Relaxed structures from a DFT study of these cases:
- HfCl4 adsorbed on bare Ru(10-10)
- the reaction HfCl4 → HfCl3* + Cl* on bare Ru(10-10)

They can include metastable forms and reference structures, such as a clean host or a free molecule. Learned potentials proposed many of the starting structures, and made any amorphous part.

A slab (Cl4HfRu64), relaxed in r2SCAN+rVV10 with the first 32 atoms held:
69
Lattice="10.788 0 0 -5.394 8.5036 0 0 0 25" pbc="T T F"
Ru 0 1.063 6
Ru 2.697 1.063 6
Ru 5.394 1.063 6
Ru 8.091 1.063 6
Ru -2.697 5.315 6
Ru 0 5.315 6
Ru 2.697 5.315 6
Ru 5.394 5.315 6
Ru -1.348 3.189 6.779
Ru 1.348 3.189 6.779
Ru 4.045 3.189 6.779
Ru 6.743 3.189 6.779
Ru -4.045 7.441 6.779
Ru -1.348 7.441 6.779
Ru 1.348 7.441 6.779
Ru 4.045 7.441 6.779
Ru 1.348 1.063 8.336
Ru 4.045 1.063 8.336
Ru 6.743 1.063 8.336
Ru 9.44 1.063 8.336
Ru -1.348 5.315 8.336
Ru 1.348 5.315 8.336
Ru 4.045 5.315 8.336
Ru 6.743 5.315 8.336
Ru 0 3.189 9.114
Ru 2.697 3.189 9.114
Ru 5.394 3.189 9.114
Ru 8.091 3.189 9.114
Ru -2.697 7.441 9.114
Ru 0 7.441 9.114
Ru 2.697 7.441 9.114
Ru 5.394 7.441 9.114
Ru 0 1.06 10.705
Ru 2.697 1.066 10.705
Ru 5.394 1.065 10.705
Ru 8.091 1.061 10.705
Ru -2.697 5.315 10.711
Ru 0.001 5.314 10.712
Ru 2.687 5.315 10.676
Ru 5.404 5.314 10.676
Ru -1.349 3.18 11.496
Ru 1.352 3.189 11.481
Ru 4.045 3.199 11.481
Ru 6.739 3.189 11.48
Ru -4.049 7.441 11.481
Ru -1.349 7.45 11.496
Ru 1.353 7.441 11.481
Ru 4.045 7.431 11.481
Ru 4.045 5.315 12.945
Ru 9.44 1.025 13.009
Ru 1.349 1.063 13.007
Ru 4.046 1.102 13.009
Ru 6.743 1.063 13.007
Ru -1.348 5.315 13.005
Ru 1.336 5.315 12.987
Ru 6.754 5.315 12.986
Ru -0.008 3.188 13.691
Ru 8.099 3.189 13.691
Ru -2.689 7.442 13.691
Ru -0.008 7.44 13.691
Ru 2.668 3.181 13.763
Ru 5.423 3.18 13.762
Ru 5.423 7.448 13.762
Ru 2.668 7.451 13.763
Hf 4.049 5.315 15.501
Cl 2.34 3.587 16.138
Cl 5.755 3.585 16.137
Cl 2.34 7.043 16.138
Cl 5.754 7.046 16.138

A slab (Cl4HfRu64, net moment 0.3 μB), relaxed in r2SCAN+rVV10 with the first 32 atoms held:
69
Lattice="10.788 0 0 -5.394 8.5036 0 0 0 25" pbc="T T F"
Ru 0 1.063 6
Ru 2.697 1.063 6
Ru 5.394 1.063 6
Ru 8.091 1.063 6
Ru -2.697 5.315 6
Ru 0 5.315 6
Ru 2.697 5.315 6
Ru 5.394 5.315 6
Ru -1.348 3.189 6.779
Ru 1.348 3.189 6.779
Ru 4.045 3.189 6.779
Ru 6.743 3.189 6.779
Ru -4.045 7.441 6.779
Ru -1.348 7.441 6.779
Ru 1.348 7.441 6.779
Ru 4.045 7.441 6.779
Ru 1.348 1.063 8.336
Ru 4.045 1.063 8.336
Ru 6.743 1.063 8.336
Ru 9.44 1.063 8.336
Ru -1.348 5.315 8.336
Ru 1.348 5.315 8.336
Ru 4.045 5.315 8.336
Ru 6.743 5.315 8.336
Ru 0 3.189 9.114
Ru 2.697 3.189 9.114
Ru 5.394 3.189 9.114
Ru 8.091 3.189 9.114
Ru -2.697 7.441 9.114
Ru 0 7.441 9.114
Ru 2.697 7.441 9.114
Ru 5.394 7.441 9.114
Ru -0.001 1.07 10.711
Ru 2.697 1.064 10.699
Ru 5.396 1.055 10.711
Ru 8.091 1.063 10.709
Ru -2.689 5.311 10.676
Ru 0 5.315 10.716
Ru 2.689 5.32 10.676
Ru 5.394 5.314 10.702
Ru -1.357 3.191 11.486
Ru 1.344 3.198 11.477
Ru 4.038 3.19 11.482
Ru 6.749 3.185 11.492
Ru -4.038 7.44 11.483
Ru -1.344 7.432 11.476
Ru 1.357 7.44 11.486
Ru 4.039 7.445 11.492
Ru 4.027 1.029 12.988
Ru 6.762 1.046 13.015
Ru 1.367 1.098 12.988
Ru 9.421 1.081 13.014
Ru -1.353 5.312 13.003
Ru 1.354 5.319 13.003
Ru 4.04 5.327 12.969
Ru 6.748 5.303 12.97
Ru 0 3.189 13.709
Ru 2.697 3.196 13.723
Ru 5.361 3.162 13.68
Ru -2.697 7.435 13.723
Ru 0 7.439 13.709
Ru 5.427 7.466 13.68
Ru 8.076 3.208 13.799
Ru 2.711 7.423 13.799
Hf 5.396 5.315 15.423
Cl 4.064 3.173 15.863
Cl -4.061 7.458 15.864
Cl 7.454 3.972 16.101
Cl 3.339 6.66 16.099

A slab (Cl4HfRu64), relaxed in r2SCAN+rVV10 with the first 32 atoms held:
69
Lattice="10.788 0 0 -5.394 8.5036 0 0 0 25" pbc="T T F"
Ru 0 1.063 6
Ru 2.697 1.063 6
Ru 5.394 1.063 6
Ru 8.091 1.063 6
Ru -2.697 5.315 6
Ru 0 5.315 6
Ru 2.697 5.315 6
Ru 5.394 5.315 6
Ru -1.348 3.189 6.779
Ru 1.348 3.189 6.779
Ru 4.045 3.189 6.779
Ru 6.743 3.189 6.779
Ru -4.045 7.441 6.779
Ru -1.348 7.441 6.779
Ru 1.348 7.441 6.779
Ru 4.045 7.441 6.779
Ru 1.348 1.063 8.336
Ru 4.045 1.063 8.336
Ru 6.743 1.063 8.336
Ru 9.44 1.063 8.336
Ru -1.348 5.315 8.336
Ru 1.348 5.315 8.336
Ru 4.045 5.315 8.336
Ru 6.743 5.315 8.336
Ru 0 3.189 9.114
Ru 2.697 3.189 9.114
Ru 5.394 3.189 9.114
Ru 8.091 3.189 9.114
Ru -2.697 7.441 9.114
Ru 0 7.441 9.114
Ru 2.697 7.441 9.114
Ru 5.394 7.441 9.114
Ru 0 1.06 10.706
Ru 2.697 1.066 10.705
Ru 5.394 1.066 10.705
Ru 8.091 1.061 10.706
Ru -2.698 5.315 10.712
Ru 0 5.315 10.711
Ru 2.687 5.315 10.677
Ru 5.403 5.315 10.676
Ru -1.349 3.18 11.496
Ru 1.352 3.189 11.481
Ru 4.045 3.198 11.481
Ru 6.738 3.189 11.481
Ru -4.05 7.441 11.481
Ru -1.349 7.45 11.496
Ru 1.352 7.441 11.48
Ru 4.045 7.431 11.481
Ru 4.045 5.315 12.945
Ru 9.439 1.023 13.009
Ru 1.348 1.063 13.007
Ru 4.045 1.102 13.009
Ru 6.743 1.063 13.007
Ru -1.349 5.315 13.004
Ru 1.337 5.315 12.986
Ru 6.753 5.315 12.987
Ru -0.008 3.188 13.691
Ru 8.099 3.189 13.691
Ru -2.69 7.441 13.691
Ru -0.008 7.442 13.691
Ru 2.668 3.18 13.763
Ru 5.422 3.179 13.763
Ru 2.668 7.448 13.763
Ru 5.422 7.45 13.763
Hf 4.04 5.318 15.501
Cl 2.335 3.585 16.137
Cl 5.751 3.59 16.137
Cl 2.334 7.046 16.138
Cl 5.753 7.041 16.138

A slab (Cl4HfRu64, net moment 0.2 μB), relaxed in r2SCAN+rVV10 with the first 32 atoms held:
69
Lattice="10.788 0 0 -5.394 8.5036 0 0 0 25" pbc="T T F"
Ru 0 1.063 6
Ru 2.697 1.063 6
Ru 5.394 1.063 6
Ru 8.091 1.063 6
Ru -2.697 5.315 6
Ru 0 5.315 6
Ru 2.697 5.315 6
Ru 5.394 5.315 6
Ru -1.348 3.189 6.779
Ru 1.348 3.189 6.779
Ru 4.045 3.189 6.779
Ru 6.743 3.189 6.779
Ru -4.045 7.441 6.779
Ru -1.348 7.441 6.779
Ru 1.348 7.441 6.779
Ru 4.045 7.441 6.779
Ru 1.348 1.063 8.336
Ru 4.045 1.063 8.336
Ru 6.743 1.063 8.336
Ru 9.44 1.063 8.336
Ru -1.348 5.315 8.336
Ru 1.348 5.315 8.336
Ru 4.045 5.315 8.336
Ru 6.743 5.315 8.336
Ru 0 3.189 9.114
Ru 2.697 3.189 9.114
Ru 5.394 3.189 9.114
Ru 8.091 3.189 9.114
Ru -2.697 7.441 9.114
Ru 0 7.441 9.114
Ru 2.697 7.441 9.114
Ru 5.394 7.441 9.114
Ru -0.001 1.061 10.706
Ru 2.697 1.065 10.706
Ru 5.393 1.066 10.706
Ru 8.091 1.061 10.705
Ru -2.698 5.315 10.713
Ru -0.001 5.315 10.71
Ru 2.688 5.315 10.677
Ru 5.403 5.315 10.676
Ru -1.349 3.18 11.496
Ru 1.352 3.189 11.48
Ru 4.045 3.199 11.48
Ru 6.737 3.189 11.48
Ru -4.051 7.441 11.481
Ru -1.349 7.45 11.495
Ru 1.351 7.441 11.48
Ru 4.045 7.432 11.481
Ru 4.048 5.316 12.945
Ru 9.438 1.024 13.009
Ru 1.35 1.061 13.007
Ru 4.043 1.103 13.009
Ru 6.745 1.064 13.007
Ru -1.348 5.315 13.004
Ru 1.335 5.316 12.986
Ru 6.754 5.314 12.987
Ru -0.007 3.188 13.69
Ru 8.098 3.189 13.691
Ru -2.69 7.439 13.691
Ru -0.009 7.444 13.691
Ru 2.667 3.185 13.763
Ru 5.421 3.179 13.763
Ru 2.666 7.446 13.763
Ru 5.421 7.454 13.764
Hf 4.02 5.306 15.501
Cl 2.325 3.57 16.142
Cl 5.743 3.59 16.138
Cl 2.322 7.042 16.14
Cl 5.738 7.028 16.137

A slab (Cl4HfRu64, net moment 0.3 μB), relaxed in r2SCAN+rVV10 with the first 32 atoms held:
69
Lattice="10.788 0 0 -5.394 8.5036 0 0 0 25" pbc="T T F"
Ru 0 1.063 6
Ru 2.697 1.063 6
Ru 5.394 1.063 6
Ru 8.091 1.063 6
Ru -2.697 5.315 6
Ru 0 5.315 6
Ru 2.697 5.315 6
Ru 5.394 5.315 6
Ru -1.348 3.189 6.779
Ru 1.348 3.189 6.779
Ru 4.045 3.189 6.779
Ru 6.743 3.189 6.779
Ru -4.045 7.441 6.779
Ru -1.348 7.441 6.779
Ru 1.348 7.441 6.779
Ru 4.045 7.441 6.779
Ru 1.348 1.063 8.336
Ru 4.045 1.063 8.336
Ru 6.743 1.063 8.336
Ru 9.44 1.063 8.336
Ru -1.348 5.315 8.336
Ru 1.348 5.315 8.336
Ru 4.045 5.315 8.336
Ru 6.743 5.315 8.336
Ru 0 3.189 9.114
Ru 2.697 3.189 9.114
Ru 5.394 3.189 9.114
Ru 8.091 3.189 9.114
Ru -2.697 7.441 9.114
Ru 0 7.441 9.114
Ru 2.697 7.441 9.114
Ru 5.394 7.441 9.114
Ru 0 1.061 10.705
Ru 2.696 1.06 10.705
Ru 5.394 1.065 10.706
Ru 8.09 1.066 10.706
Ru -2.687 5.315 10.676
Ru -0.001 5.315 10.712
Ru 2.697 5.316 10.711
Ru 5.385 5.314 10.677
Ru -1.353 3.189 11.481
Ru 1.349 3.18 11.496
Ru 4.049 3.189 11.48
Ru 6.743 3.199 11.48
Ru -4.045 7.432 11.482
Ru -1.353 7.441 11.48
Ru 1.348 7.45 11.496
Ru 4.049 7.441 11.481
Ru 6.746 5.315 12.945
Ru 1.347 1.024 13.009
Ru 4.044 1.061 13.007
Ru 6.741 1.102 13.009
Ru 9.439 1.065 13.007
Ru -1.336 5.315 12.987
Ru 1.349 5.315 13.005
Ru 4.034 5.314 12.987
Ru 0.007 3.19 13.691
Ru 2.689 3.188 13.691
Ru 0.008 7.441 13.691
Ru 2.689 7.442 13.691
Ru 5.364 3.184 13.761
Ru 8.118 3.178 13.764
Ru 5.363 7.446 13.761
Ru -2.669 7.453 13.764
Hf 6.703 5.308 15.502
Cl 5.009 3.57 16.137
Cl 8.426 3.594 16.14
Cl -2.37 7.034 16.139
Cl 5.002 7.044 16.134

A slab (Cl4HfRu64, net moment 0.3 μB), relaxed in r2SCAN+rVV10 with the first 32 atoms held:
69
Lattice="10.788 0 0 -5.394 8.5036 0 0 0 25" pbc="T T F"
Ru 0 1.063 6
Ru 2.697 1.063 6
Ru 5.394 1.063 6
Ru 8.091 1.063 6
Ru -2.697 5.315 6
Ru 0 5.315 6
Ru 2.697 5.315 6
Ru 5.394 5.315 6
Ru -1.348 3.189 6.779
Ru 1.348 3.189 6.779
Ru 4.045 3.189 6.779
Ru 6.743 3.189 6.779
Ru -4.045 7.441 6.779
Ru -1.348 7.441 6.779
Ru 1.348 7.441 6.779
Ru 4.045 7.441 6.779
Ru 1.348 1.063 8.336
Ru 4.045 1.063 8.336
Ru 6.743 1.063 8.336
Ru 9.44 1.063 8.336
Ru -1.348 5.315 8.336
Ru 1.348 5.315 8.336
Ru 4.045 5.315 8.336
Ru 6.743 5.315 8.336
Ru 0 3.189 9.114
Ru 2.697 3.189 9.114
Ru 5.394 3.189 9.114
Ru 8.091 3.189 9.114
Ru -2.697 7.441 9.114
Ru 0 7.441 9.114
Ru 2.697 7.441 9.114
Ru 5.394 7.441 9.114
Ru 0 1.063 10.709
Ru 2.696 1.056 10.711
Ru 5.394 1.063 10.699
Ru 8.092 1.071 10.711
Ru -2.697 5.315 10.717
Ru -0.008 5.31 10.676
Ru 2.697 5.315 10.702
Ru 5.402 5.32 10.676
Ru -1.34 3.19 11.485
Ru 1.343 3.184 11.492
Ru 4.053 3.19 11.484
Ru 6.747 3.198 11.477
Ru -4.054 7.439 11.486
Ru -1.353 7.432 11.477
Ru 1.341 7.44 11.482
Ru 4.052 7.445 11.492
Ru 1.33 1.045 13.015
Ru 4.064 1.029 12.988
Ru 6.724 1.098 12.988
Ru 9.459 1.081 13.014
Ru -1.343 5.311 13.003
Ru 1.343 5.303 12.97
Ru 4.051 5.327 12.97
Ru 6.737 5.319 13.003
Ru 2.73 3.164 13.681
Ru 5.395 3.196 13.723
Ru 8.091 3.19 13.709
Ru -2.697 7.44 13.709
Ru 0 7.434 13.723
Ru 2.664 7.467 13.681
Ru 0.015 3.208 13.798
Ru 5.379 7.423 13.799
Hf 2.705 5.318 15.423
Cl 4.03 3.171 15.863
Cl 1.371 7.458 15.864
Cl 0.646 3.973 16.098
Cl 4.763 6.658 16.103

A slab (Cl4HfRu64, net moment 0.8 μB), relaxed in r2SCAN+rVV10 with the first 32 atoms held:
69
Lattice="10.788 0 0 -5.394 8.5036 0 0 0 25" pbc="T T F"
Ru 0 1.063 6
Ru 2.697 1.063 6
Ru 5.394 1.063 6
Ru 8.091 1.063 6
Ru -2.697 5.315 6
Ru 0 5.315 6
Ru 2.697 5.315 6
Ru 5.394 5.315 6
Ru -1.348 3.189 6.779
Ru 1.348 3.189 6.779
Ru 4.045 3.189 6.779
Ru 6.743 3.189 6.779
Ru -4.045 7.441 6.779
Ru -1.348 7.441 6.779
Ru 1.348 7.441 6.779
Ru 4.045 7.441 6.779
Ru 1.348 1.063 8.336
Ru 4.045 1.063 8.336
Ru 6.743 1.063 8.336
Ru 9.44 1.063 8.336
Ru -1.348 5.315 8.336
Ru 1.348 5.315 8.336
Ru 4.045 5.315 8.336
Ru 6.743 5.315 8.336
Ru 0 3.189 9.114
Ru 2.697 3.189 9.114
Ru 5.394 3.189 9.114
Ru 8.091 3.189 9.114
Ru -2.697 7.441 9.114
Ru 0 7.441 9.114
Ru 2.697 7.441 9.114
Ru 5.394 7.441 9.114
Ru 0.001 1.068 10.708
Ru 2.696 1.062 10.709
Ru 5.393 1.061 10.71
Ru 8.091 1.074 10.705
Ru -2.7 5.309 10.716
Ru -0.017 5.316 10.663
Ru 2.699 5.317 10.683
Ru 5.399 5.313 10.702
Ru -1.344 3.19 11.482
Ru 1.356 3.195 11.477
Ru 4.041 3.188 11.493
Ru 6.725 3.181 11.481
Ru -4.048 7.443 11.498
Ru -1.346 7.441 11.482
Ru 1.347 7.439 11.481
Ru 4.043 7.431 11.474
Ru 1.315 5.306 12.934
Ru 1.351 1.094 13.013
Ru 4.044 1.051 13.014
Ru 6.748 1.053 13.006
Ru 9.45 1.062 12.981
Ru -1.363 5.327 12.98
Ru 4.056 5.301 13.002
Ru 6.746 5.297 13.007
Ru 5.387 3.18 13.706
Ru 8.108 3.184 13.74
Ru -2.706 7.447 13.692
Ru 2.735 7.434 13.718
Ru 5.397 7.437 13.685
Ru -0.028 3.183 13.755
Ru 2.717 3.225 13.771
Ru -0.014 7.447 13.78
Hf 1.872 5.493 15.413
Cl -1.36 3.13 15.753
Cl 3.434 7.318 16.078
Cl 2.887 3.411 16.243
Cl -0.138 6.696 16.155
